Relaxed surfaces of NbMoP8Si4 (Pm)

Miller indices refer to the conventional cell with roughly a = 6.0 Å, b = 3.5 Å, c = 12.7 Å, beta = 99.1°. A slab's termination, or an adsorbate's site, needn't be the most stable one. Unless it was free, the lattice is the bulk crystal's, which may come from another functional.

A (001) slab (1 Mo, 1 Nb, 8 P and 4 Si atoms), relaxed in r2SCAN+D4:
14
Lattice="3.4779 0 0 0 6.0271 0 0 0 24.1681" pbc="T T F"
P 1.739 3.016 7.386
P 0 6.018 7.403
Si 1.739 1.01 8.386
Si 0 4.007 8.403
P 1.739 1.049 10.622
P 0 3.98 10.654
Nb 0 0.017 12.084
Mo 1.739 3.007 12.084
P 1.739 1.049 13.546
P 0 3.98 13.513
Si 1.739 1.01 15.781
Si 0 4.007 15.765
P 1.739 3.016 16.781
P 0 6.018 16.764
